Relaxed surfaces of Mg3As2S2Cs4 (Cccm)

Miller indices refer to the conventional cell with roughly a = 16.5 Å, b = 13.1 Å, c = 6.5 Å. A slab's termination, or an adsorbate's site, needn't be the most stable one. Unless it was free, the lattice is the bulk crystal's, which may come from another functional.

A (310) slab (12 As, 24 Cs, 18 Mg and 12 S atoms), relaxed in r2SCAN+rVV10:
66
Lattice="6.402 0 0 0 21.7077 0 0 0 33.7653" pbc="T T F"
Cs 0 18.839 7.968
Cs 3.201 14.765 8.316
S 3.201 18.151 9.065
Cs 0 11.64 9.554
As 0 15.301 9.919
Mg 1.605 17.259 10.74
Mg 4.797 17.259 10.74
As 3.201 12.334 11.114
S 0 19.073 11.374
Mg 1.6 14.37 11.905
Mg 4.801 14.37 11.905
Cs 3.201 8.425 12.069
Cs 3.201 20.153 12.079
S 0 9.69 12.401
As 3.201 16.414 12.713
Cs 0 6.278 13.064
Mg 1.599 11.477 13.057
Mg 4.803 11.477 13.057
Cs 3.201 2.384 13.311
As 0 13.435 13.902
S 3.201 5.641 14.194
Cs 0 17.066 14.177
Cs 0 20.967 14.404
S 3.201 10.588 14.774
As 0 2.828 14.95
Cs 3.201 13.945 15.437
Mg 1.599 4.735 15.876
Mg 4.803 4.735 15.876
Cs 0 10.091 15.983
As 3.201 21.511 15.968
S 0 6.525 16.544
Cs 3.201 17.595 16.744
Mg 1.6 1.806 16.883
Mg 4.802 1.806 16.883
Cs 3.201 7.725 17.021
S 0 18.795 17.221
As 3.201 3.809 17.798
Cs 0 15.229 17.782
Mg 1.599 20.586 17.89
Mg 4.803 20.586 17.89
Cs 3.201 11.375 18.328
As 0 0.784 18.816
S 3.201 14.732 18.991
Cs 0 4.353 19.361
Cs 0 8.255 19.588
S 3.201 19.679 19.572
As 0 11.885 19.864
Cs 3.201 1.229 20.455
Mg 1.599 13.843 20.708
Mg 4.803 13.843 20.708
Cs 0 19.042 20.701
As 3.201 8.906 21.052
S 0 15.63 21.365
Cs 3.201 5.168 21.686
Cs 3.201 16.895 21.696
Mg 1.6 10.95 21.86
Mg 4.801 10.95 21.86
S 0 6.248 22.391
As 3.201 12.986 22.651
Mg 1.605 8.061 23.025
Mg 4.797 8.061 23.025
As 0 10.019 23.847
Cs 0 13.681 24.211
S 3.201 7.17 24.7
Cs 3.201 10.555 25.45
Cs 0 6.481 25.797

A (110) slab (8 As, 16 Cs, 12 Mg and 8 S atoms), relaxed in r2SCAN+rVV10:
44
Lattice="6.402 0 0 0 10.2323 0 0 0 37.5353" pbc="T T F"
Cs 0 4.721 7.959
S 3.201 4.629 9.26
Cs 3.201 1.36 10.085
S 0 6.476 10.869
Cs 3.201 7.751 11.017
Mg 1.602 4.593 11.162
Mg 4.8 4.593 11.162
As 0 2.487 11.33
Cs 0 9.417 12.687
As 3.201 4.733 13.302
Mg 1.603 2.554 13.531
Mg 4.799 2.554 13.531
As 3.201 0.378 13.772
Cs 0 5.958 14.311
As 0 2.624 15.732
Mg 1.596 0.504 15.901
Mg 4.806 0.504 15.901
S 0 8.853 16.21
Cs 3.201 7.562 16.388
Cs 3.201 3.75 16.883
S 3.201 0.475 17.826
Cs 0 5.899 18.37
Cs 0 0.488 19.165
S 3.201 5.911 19.709
Cs 3.201 2.637 20.652
Cs 3.201 9.057 21.148
S 0 7.766 21.325
Mg 1.596 5.883 21.634
Mg 4.806 5.883 21.634
As 0 3.763 21.803
Cs 0 0.429 23.224
As 3.201 6.009 23.763
Mg 1.603 3.833 24.004
Mg 4.799 3.833 24.004
As 3.201 1.654 24.234
Cs 0 7.202 24.848
As 0 3.899 26.205
Mg 1.602 1.794 26.373
Mg 4.8 1.794 26.373
Cs 3.201 8.867 26.518
S 0 10.143 26.666
Cs 3.201 5.027 27.45
S 3.201 1.757 28.275
Cs 0 1.666 29.576
